Relaxed structures from a DFT study of SiMe3F adsorbed on bare Ru(0001)

They can include metastable forms and reference structures, such as a clean host or a free molecule. Learned potentials proposed many of the starting structures, and made any amorphous part.

A slab (C3FH9Ru64Si), relaxed in r2SCAN+rVV10 with the first 32 atoms held:
78
Lattice="10.788 0 0 -5.394 9.3427 0 0 0 27" pbc="T T F"
Ru 0 1.557 5
Ru 2.697 1.557 5
Ru 5.394 1.557 5
Ru 8.091 1.557 5
Ru -1.349 3.893 5
Ru 1.349 3.893 5
Ru 4.045 3.893 5
Ru 6.743 3.893 5
Ru -2.697 6.229 5
Ru 0 6.229 5
Ru 2.697 6.229 5
Ru 5.394 6.229 5
Ru -4.045 8.564 5
Ru -1.349 8.564 5
Ru 1.349 8.564 5
Ru 4.045 8.564 5
Ru 1.349 0.779 7.126
Ru 4.045 0.779 7.126
Ru 6.743 0.779 7.126
Ru 9.44 0.779 7.126
Ru 0 3.114 7.126
Ru 2.697 3.114 7.126
Ru 5.394 3.114 7.126
Ru 8.091 3.114 7.126
Ru -1.349 5.45 7.126
Ru 1.349 5.45 7.126
Ru 4.045 5.45 7.126
Ru 6.743 5.45 7.126
Ru -2.697 7.786 7.126
Ru 0 7.786 7.126
Ru 2.697 7.786 7.126
Ru 5.394 7.786 7.126
Ru 5.401 1.55 9.249
Ru 8.102 1.551 9.249
Ru -1.338 3.886 9.248
Ru 1.359 3.887 9.243
Ru 4.053 3.886 9.248
Ru 6.753 3.887 9.243
Ru -2.688 6.226 9.249
Ru 0.01 6.224 9.245
Ru 2.705 6.224 9.247
Ru 5.404 6.225 9.248
Ru -1.34 8.559 9.243
Ru 1.358 8.558 9.245
Ru 4.056 8.559 9.243
Ru 0.009 1.552 9.255
Ru 2.705 1.552 9.251
Ru -4.037 8.56 9.251
Ru 1.356 0.774 11.322
Ru 4.068 0.779 11.291
Ru 6.745 0.774 11.296
Ru 9.424 0.775 11.297
Ru -0.004 3.129 11.297
Ru 2.716 3.129 11.292
Ru 5.397 3.11 11.296
Ru 8.095 3.112 11.295
Ru -1.343 5.45 11.296
Ru 1.354 5.447 11.297
Ru 4.048 5.449 11.298
Ru 6.748 5.45 11.296
Ru -2.686 7.766 11.291
Ru 0.003 7.784 11.298
Ru 2.703 7.782 11.297
Ru 5.391 7.762 11.292
F 1.45 0.719 13.678
H 9.124 0.78 14.002
H -0.161 3.389 13.997
H 1.441 3.537 14.731
H 4.405 8.666 14.741
C 0.457 3.077 14.849
C 9.704 0.406 14.856
Si 0.568 1.233 14.97
H -0.007 3.494 15.748
H 9.112 0.602 15.755
C 1.554 0.668 16.433
H 2.551 1.113 16.426
H -3.725 8.925 16.431
H 1.066 0.953 17.368

A slab (C3FH9Ru64Si), relaxed in r2SCAN+rVV10 with the first 32 atoms held:
78
Lattice="10.788 0 0 -5.394 9.3427 0 0 0 27" pbc="T T F"
Ru 0 1.557 5
Ru 2.697 1.557 5
Ru 5.394 1.557 5
Ru 8.091 1.557 5
Ru -1.349 3.893 5
Ru 1.349 3.893 5
Ru 4.045 3.893 5
Ru 6.743 3.893 5
Ru -2.697 6.229 5
Ru 0 6.229 5
Ru 2.697 6.229 5
Ru 5.394 6.229 5
Ru -4.045 8.564 5
Ru -1.349 8.564 5
Ru 1.349 8.564 5
Ru 4.045 8.564 5
Ru 1.349 0.779 7.126
Ru 4.045 0.779 7.126
Ru 6.743 0.779 7.126
Ru 9.44 0.779 7.126
Ru 0 3.114 7.126
Ru 2.697 3.114 7.126
Ru 5.394 3.114 7.126
Ru 8.091 3.114 7.126
Ru -1.349 5.45 7.126
Ru 1.349 5.45 7.126
Ru 4.045 5.45 7.126
Ru 6.743 5.45 7.126
Ru -2.697 7.786 7.126
Ru 0 7.786 7.126
Ru 2.697 7.786 7.126
Ru 5.394 7.786 7.126
Ru 2.708 1.55 9.245
Ru 0.011 1.551 9.247
Ru 5.402 1.55 9.246
Ru 8.1 1.552 9.246
Ru -1.34 3.891 9.248
Ru 1.358 3.891 9.249
Ru 4.054 3.889 9.245
Ru 6.751 3.89 9.249
Ru -2.687 6.223 9.249
Ru 0.009 6.223 9.247
Ru 2.705 6.223 9.244
Ru 5.405 6.223 9.243
Ru -4.037 8.56 9.249
Ru 1.357 8.56 9.249
Ru -1.339 8.559 9.26
Ru 4.054 8.557 9.251
Ru 1.346 0.791 11.291
Ru 4.054 0.798 11.295
Ru 6.752 0.788 11.293
Ru 9.445 0.774 11.296
Ru 0.006 3.115 11.297
Ru 2.703 3.109 11.297
Ru 5.397 3.11 11.297
Ru 8.094 3.115 11.296
Ru -1.344 5.43 11.293
Ru 1.356 5.438 11.294
Ru 6.742 5.436 11.294
Ru 4.051 5.451 11.297
Ru -2.701 7.781 11.319
Ru 0.015 7.782 11.314
Ru 2.715 7.783 11.292
Ru 5.383 7.782 11.292
H 0.371 8.142 13.539
H -2.894 8.307 13.463
H -2.813 6.687 14.237
H 4.224 1.261 14.306
H 0.138 6.567 14.352
C -2.833 7.761 14.431
C 0.216 7.643 14.519
H -3.761 8.005 14.955
H 1.128 7.843 15.087
C 4.157 0.873 15.331
Si -1.305 8.365 15.31
H 3.265 1.307 15.787
H 5.03 1.237 15.877
F -1.372 7.829 16.821

A slab (C3FH9Ru64Si), relaxed in r2SCAN+rVV10 with the first 32 atoms held:
78
Lattice="10.788 0 0 -5.394 9.3427 0 0 0 27" pbc="T T F"
Ru 0 1.557 5
Ru 2.697 1.557 5
Ru 5.394 1.557 5
Ru 8.091 1.557 5
Ru -1.349 3.893 5
Ru 1.349 3.893 5
Ru 4.045 3.893 5
Ru 6.743 3.893 5
Ru -2.697 6.229 5
Ru 0 6.229 5
Ru 2.697 6.229 5
Ru 5.394 6.229 5
Ru -4.045 8.564 5
Ru -1.349 8.564 5
Ru 1.349 8.564 5
Ru 4.045 8.564 5
Ru 1.349 0.779 7.126
Ru 4.045 0.779 7.126
Ru 6.743 0.779 7.126
Ru 9.44 0.779 7.126
Ru 0 3.114 7.126
Ru 2.697 3.114 7.126
Ru 5.394 3.114 7.126
Ru 8.091 3.114 7.126
Ru -1.349 5.45 7.126
Ru 1.349 5.45 7.126
Ru 4.045 5.45 7.126
Ru 6.743 5.45 7.126
Ru -2.697 7.786 7.126
Ru 0 7.786 7.126
Ru 2.697 7.786 7.126
Ru 5.394 7.786 7.126
Ru 2.707 1.552 9.248
Ru 5.403 1.551 9.248
Ru 8.101 1.552 9.248
Ru -1.338 3.886 9.247
Ru 1.357 3.887 9.245
Ru 4.054 3.888 9.249
Ru 6.752 3.888 9.247
Ru -2.689 6.226 9.247
Ru 0.009 6.223 9.245
Ru 2.707 6.225 9.245
Ru 5.403 6.223 9.247
Ru -1.342 8.559 9.247
Ru 1.36 8.558 9.247
Ru 4.055 8.56 9.25
Ru 0.009 1.552 9.25
Ru -4.036 8.559 9.252
Ru 1.357 0.78 11.308
Ru 4.057 0.775 11.295
Ru 6.744 0.774 11.295
Ru 9.435 0.781 11.3
Ru 0.002 3.121 11.295
Ru 2.705 3.121 11.294
Ru 5.398 3.112 11.297
Ru 8.096 3.116 11.295
Ru -1.345 5.448 11.297
Ru 1.354 5.447 11.297
Ru 4.044 5.44 11.294
Ru 6.752 5.442 11.295
Ru -2.683 7.778 11.295
Ru 0.003 7.784 11.297
Ru 2.693 7.781 11.295
Ru 5.397 7.777 11.308
H 1.357 1.108 13.628
H 5.119 7.608 13.634
H 9.092 0.975 13.907
C 1.497 0.915 14.707
C 5.359 7.589 14.713
H 2.434 0.365 14.82
H 6.306 7.057 14.827
C 9.237 0.892 14.995
H 1.609 1.895 15.177
H 4.569 7 15.187
H 8.363 0.371 15.394
H 9.244 1.909 15.395
Si -5.368 9.329 15.364
F -5.203 9.239 16.959

A slab (C3FH9Ru64Si), relaxed in r2SCAN+rVV10 with the first 32 atoms held:
78
Lattice="10.788 0 0 -5.394 9.3427 0 0 0 27" pbc="T T F"
Ru 0 1.557 5
Ru 2.697 1.557 5
Ru 5.394 1.557 5
Ru 8.091 1.557 5
Ru -1.349 3.893 5
Ru 1.349 3.893 5
Ru 4.045 3.893 5
Ru 6.743 3.893 5
Ru -2.697 6.229 5
Ru 0 6.229 5
Ru 2.697 6.229 5
Ru 5.394 6.229 5
Ru -4.045 8.564 5
Ru -1.349 8.564 5
Ru 1.349 8.564 5
Ru 4.045 8.564 5
Ru 1.349 0.779 7.126
Ru 4.045 0.779 7.126
Ru 6.743 0.779 7.126
Ru 9.44 0.779 7.126
Ru 0 3.114 7.126
Ru 2.697 3.114 7.126
Ru 5.394 3.114 7.126
Ru 8.091 3.114 7.126
Ru -1.349 5.45 7.126
Ru 1.349 5.45 7.126
Ru 4.045 5.45 7.126
Ru 6.743 5.45 7.126
Ru -2.697 7.786 7.126
Ru 0 7.786 7.126
Ru 2.697 7.786 7.126
Ru 5.394 7.786 7.126
Ru 0.01 1.543 9.224
Ru -1.352 3.897 9.24
Ru 1.36 3.895 9.228
Ru -2.683 6.218 9.242
Ru 0.013 6.222 9.237
Ru 2.708 6.22 9.242
Ru -4.037 8.567 9.245
Ru 1.356 8.561 9.243
Ru 4.071 8.569 9.25
Ru 2.702 1.542 9.259
Ru 5.403 1.549 9.257
Ru 8.101 1.55 9.252
Ru 4.061 3.895 9.255
Ru 6.748 3.885 9.255
Ru 5.4 6.229 9.252
Ru -1.342 8.571 9.252
Ru 9.419 0.745 11.301
Ru 4.096 0.775 11.315
Ru 6.759 0.773 11.297
Ru 0.001 3.107 11.287
Ru 2.71 3.127 11.313
Ru 5.412 3.114 11.295
Ru 8.082 3.121 11.29
Ru -1.34 5.443 11.276
Ru 6.743 5.418 11.286
Ru 1.358 5.498 11.282
Ru 4.065 5.471 11.294
Ru -2.678 7.746 11.293
Ru 0.025 7.783 11.281
Ru 2.705 7.785 11.29
Ru 5.371 7.786 11.304
Ru 1.374 0.825 11.52
C 1.235 2.395 13.016
H 0.344 3.163 13.097
H 2.166 3.047 13.202
F -2.737 7.556 13.559
Si -3.401 9.101 13.611
H 4.281 0.719 13.992
H 1.098 1.981 14.02
H 5.321 7.952 14.311
C 3.366 0.597 14.586
C -4.88 8.781 14.72
H -0.16 0.293 14.803
H 3.101 1.579 14.979
H -1.776 9.29 15.43
H -4.545 8.496 15.722

A slab (C3FH9Ru64Si), relaxed in rev-vdW-DF2 with the first 32 atoms held:
78
Lattice="10.8452 0 0 -5.4226 9.3922 0 0 0 27.1431" pbc="T T F"
Ru 0 1.565 5.026
Ru 2.711 1.565 5.026
Ru 5.423 1.565 5.026
Ru 8.134 1.565 5.026
Ru -1.356 3.914 5.026
Ru 1.356 3.914 5.026
Ru 4.066 3.914 5.026
Ru 6.779 3.914 5.026
Ru -2.711 6.262 5.026
Ru 0 6.262 5.026
Ru 2.711 6.262 5.026
Ru 5.423 6.262 5.026
Ru -4.066 8.609 5.026
Ru -1.356 8.609 5.026
Ru 1.356 8.609 5.026
Ru 4.066 8.609 5.026
Ru 1.356 0.783 7.164
Ru 4.066 0.783 7.164
Ru 6.779 0.783 7.164
Ru 9.49 0.783 7.164
Ru 0 3.131 7.164
Ru 2.711 3.131 7.164
Ru 5.423 3.131 7.164
Ru 8.134 3.131 7.164
Ru -1.356 5.479 7.164
Ru 1.356 5.479 7.164
Ru 4.066 5.479 7.164
Ru 6.779 5.479 7.164
Ru -2.711 7.827 7.164
Ru 0 7.827 7.164
Ru 2.711 7.827 7.164
Ru 5.423 7.827 7.164
Ru 0.007 1.561 9.302
Ru 2.718 1.562 9.3
Ru 5.427 1.56 9.296
Ru 8.143 1.561 9.295
Ru -1.348 3.908 9.295
Ru 1.364 3.909 9.291
Ru 4.072 3.908 9.296
Ru 6.786 3.909 9.291
Ru -2.704 6.26 9.296
Ru 0.008 6.258 9.293
Ru 2.717 6.258 9.294
Ru 5.43 6.259 9.296
Ru -4.06 8.606 9.3
Ru -1.349 8.606 9.292
Ru 1.363 8.605 9.294
Ru 4.075 8.605 9.291
Ru 1.359 0.781 11.383
Ru 4.086 0.783 11.354
Ru 6.781 0.779 11.358
Ru 9.475 0.78 11.355
Ru -0.006 3.145 11.355
Ru 2.725 3.145 11.354
Ru 5.424 3.128 11.357
Ru 8.138 3.129 11.357
Ru -1.351 5.479 11.357
Ru 1.359 5.476 11.358
Ru 4.068 5.479 11.358
Ru 6.782 5.479 11.357
Ru -2.701 7.81 11.354
Ru 0.001 7.826 11.359
Ru 2.716 7.826 11.358
Ru 5.418 7.808 11.354
F 1.458 0.72 13.808
H 9.203 0.716 14.196
H -0.139 3.383 14.178
H 1.459 3.542 14.947
C 0.47 3.069 15.044
H 4.472 8.669 14.983
C 9.79 0.37 15.065
Si 0.602 1.214 15.143
H -0.015 3.47 15.949
H 9.201 0.592 15.969
C 1.638 0.641 16.582
H 2.638 1.098 16.553
H -3.661 8.94 16.566
H 1.167 0.915 17.538

A slab (C3FH9Ru64Si), relaxed in vdW-DF2 with the first 32 atoms held:
78
Lattice="11.1785 0 0 -5.5893 9.6809 0 0 0 27.9774" pbc="T T F"
Ru 0 1.613 5.181
Ru 2.795 1.613 5.181
Ru 5.589 1.613 5.181
Ru 8.384 1.613 5.181
Ru -1.398 4.034 5.181
Ru 1.398 4.034 5.181
Ru 4.191 4.034 5.181
Ru 6.987 4.034 5.181
Ru -2.795 6.455 5.181
Ru 0 6.455 5.181
Ru 2.795 6.455 5.181
Ru 5.589 6.455 5.181
Ru -4.191 8.874 5.181
Ru -1.398 8.874 5.181
Ru 1.398 8.874 5.181
Ru 4.191 8.874 5.181
Ru 1.398 0.807 7.384
Ru 4.191 0.807 7.384
Ru 6.987 0.807 7.384
Ru 9.782 0.807 7.384
Ru 0 3.227 7.384
Ru 2.795 3.227 7.384
Ru 5.589 3.227 7.384
Ru 8.384 3.227 7.384
Ru -1.398 5.647 7.384
Ru 1.398 5.647 7.384
Ru 4.191 5.647 7.384
Ru 6.987 5.647 7.384
Ru -2.795 8.068 7.384
Ru 0 8.068 7.384
Ru 2.795 8.068 7.384
Ru 5.589 8.068 7.384
Ru 0.007 1.609 9.588
Ru 2.8 1.61 9.586
Ru 5.593 1.609 9.581
Ru 8.392 1.61 9.581
Ru -1.39 4.029 9.58
Ru 1.405 4.03 9.576
Ru 4.197 4.029 9.581
Ru 6.993 4.03 9.576
Ru -2.789 6.453 9.581
Ru 0.007 6.451 9.579
Ru 2.8 6.451 9.579
Ru 5.596 6.452 9.581
Ru -4.186 8.871 9.586
Ru -1.391 8.871 9.578
Ru 1.404 8.87 9.58
Ru 4.199 8.87 9.576
Ru 1.4 0.805 11.727
Ru 4.212 0.807 11.701
Ru 6.99 0.804 11.705
Ru 9.766 0.806 11.701
Ru -0.007 3.241 11.701
Ru 2.808 3.241 11.701
Ru 5.59 3.224 11.704
Ru 8.389 3.224 11.704
Ru -1.393 5.646 11.705
Ru 1.4 5.643 11.706
Ru 4.193 5.647 11.705
Ru 6.989 5.648 11.704
Ru 5.584 8.049 11.701
Ru -2.785 8.05 11.701
Ru 0 8.068 11.706
Ru 2.8 8.068 11.706
F 1.535 0.735 14.305
H 9.644 0.666 14.868
H -0.03 3.378 14.859
H 1.58 3.519 15.573
H 4.79 8.909 15.583
C 10.266 0.31 15.694
Si 0.754 1.172 15.714
C 0.602 3.042 15.686
H 9.723 0.498 16.625
H 0.154 3.407 16.616
H 2.859 1.02 17.032
H -3.588 9.155 17.037
C 1.87 0.558 17.093
H 1.448 0.795 18.073

A slab (C3FH9Ru64Si), relaxed in rev-vdW-DF2 with the first 32 atoms held:
78
Lattice="10.8452 0 0 -5.4226 9.3922 0 0 0 27.1431" pbc="T T F"
Ru 0 1.565 5.026
Ru 2.711 1.565 5.026
Ru 5.423 1.565 5.026
Ru 8.134 1.565 5.026
Ru -1.356 3.914 5.026
Ru 1.356 3.914 5.026
Ru 4.066 3.914 5.026
Ru 6.779 3.914 5.026
Ru -2.711 6.262 5.026
Ru 0 6.262 5.026
Ru 2.711 6.262 5.026
Ru 5.423 6.262 5.026
Ru -4.066 8.609 5.026
Ru -1.356 8.609 5.026
Ru 1.356 8.609 5.026
Ru 4.066 8.609 5.026
Ru 1.356 0.783 7.164
Ru 4.066 0.783 7.164
Ru 6.779 0.783 7.164
Ru 9.49 0.783 7.164
Ru 0 3.131 7.164
Ru 2.711 3.131 7.164
Ru 5.423 3.131 7.164
Ru 8.134 3.131 7.164
Ru -1.356 5.479 7.164
Ru 1.356 5.479 7.164
Ru 4.066 5.479 7.164
Ru 6.779 5.479 7.164
Ru -2.711 7.827 7.164
Ru 0 7.827 7.164
Ru 2.711 7.827 7.164
Ru 5.423 7.827 7.164
Ru 0.008 1.552 9.274
Ru 2.714 1.551 9.307
Ru 5.429 1.558 9.303
Ru 8.143 1.56 9.299
Ru -1.361 3.918 9.287
Ru 1.365 3.917 9.277
Ru 4.081 3.915 9.303
Ru 6.783 3.906 9.302
Ru -2.699 6.251 9.291
Ru 0.011 6.255 9.285
Ru 2.72 6.254 9.29
Ru 5.427 6.262 9.299
Ru -4.059 8.614 9.295
Ru -1.351 8.617 9.299
Ru 1.363 8.607 9.291
Ru 4.091 8.616 9.296
Ru -0.001 3.125 11.346
Ru 6.776 5.45 11.347
Ru -1.347 5.472 11.338
Ru 1.364 5.528 11.344
Ru 0.023 7.825 11.343
Ru 4.117 0.778 11.374
Ru 6.793 0.777 11.358
Ru 9.468 0.751 11.363
Ru 2.726 3.144 11.373
Ru 5.438 3.13 11.355
Ru 8.125 3.137 11.351
Ru 4.084 5.499 11.355
Ru -2.693 7.791 11.355
Ru 2.719 7.827 11.35
Ru 5.401 7.828 11.363
Ru 1.382 0.825 11.577
C 1.243 2.417 13.072
H 0.348 3.191 13.167
H 2.182 3.069 13.269
F -2.756 7.586 13.656
Si -3.423 9.149 13.697
H 4.293 0.732 14.088
H 1.103 1.981 14.075
H 5.317 8.027 14.391
C 3.372 0.603 14.685
C -4.915 8.842 14.81
H -0.148 0.328 14.909
H 3.095 1.59 15.082
H -1.799 9.339 15.535
H -4.575 8.536 15.813

A slab (C3FH9Ru64Si), relaxed in vdW-DF2 with the first 32 atoms held:
78
Lattice="11.1785 0 0 -5.5893 9.6809 0 0 0 27.9774" pbc="T T F"
Ru 0 1.613 5.181
Ru 2.795 1.613 5.181
Ru 5.589 1.613 5.181
Ru 8.384 1.613 5.181
Ru -1.398 4.034 5.181
Ru 1.398 4.034 5.181
Ru 4.191 4.034 5.181
Ru 6.987 4.034 5.181
Ru -2.795 6.455 5.181
Ru 0 6.455 5.181
Ru 2.795 6.455 5.181
Ru 5.589 6.455 5.181
Ru -4.191 8.874 5.181
Ru -1.398 8.874 5.181
Ru 1.398 8.874 5.181
Ru 4.191 8.874 5.181
Ru 1.398 0.807 7.384
Ru 4.191 0.807 7.384
Ru 6.987 0.807 7.384
Ru 9.782 0.807 7.384
Ru 0 3.227 7.384
Ru 2.795 3.227 7.384
Ru 5.589 3.227 7.384
Ru 8.384 3.227 7.384
Ru -1.398 5.647 7.384
Ru 1.398 5.647 7.384
Ru 4.191 5.647 7.384
Ru 6.987 5.647 7.384
Ru -2.795 8.068 7.384
Ru 0 8.068 7.384
Ru 2.795 8.068 7.384
Ru 5.589 8.068 7.384
Ru 0.02 1.601 9.557
Ru 2.782 1.596 9.586
Ru 5.598 1.607 9.588
Ru 8.386 1.607 9.583
Ru -1.394 4.041 9.58
Ru 1.409 4.03 9.573
Ru 4.203 4.034 9.584
Ru 6.995 4.03 9.582
Ru -2.784 6.444 9.584
Ru 0.008 6.449 9.565
Ru 2.8 6.448 9.576
Ru 5.595 6.453 9.582
Ru -4.181 8.892 9.588
Ru -1.392 8.882 9.581
Ru 1.401 8.87 9.576
Ru 4.219 8.881 9.581
Ru 4.205 0.824 11.705
Ru 6.987 0.799 11.704
Ru 9.755 0.762 11.696
Ru 0.011 3.204 11.699
Ru 2.845 3.248 11.688
Ru 5.6 3.227 11.702
Ru 8.368 3.239 11.692
Ru -1.386 5.64 11.687
Ru 6.986 5.612 11.693
Ru 1.409 5.673 11.692
Ru 4.198 5.655 11.7
Ru -2.771 8.05 11.698
Ru 0.026 8.062 11.69
Ru 2.799 8.063 11.692
Ru 5.562 8.078 11.709
Ru 1.39 0.842 12.126
H 0.055 3.188 13.629
C 0.66 2.229 13.787
F -2.737 7.931 14.06
H 1.52 2.596 14.347
Si -3.638 9.377 14.275
H -0.009 1.675 14.446
H 5.512 7.956 14.739
H 3.981 1.053 14.93
C 6.083 8.704 15.296
C 3.116 0.634 15.45
H 5.39 9.489 15.607
H 2.604 1.446 15.97
H -4.697 8.223 16.196
H -2.11 9.608 16.203
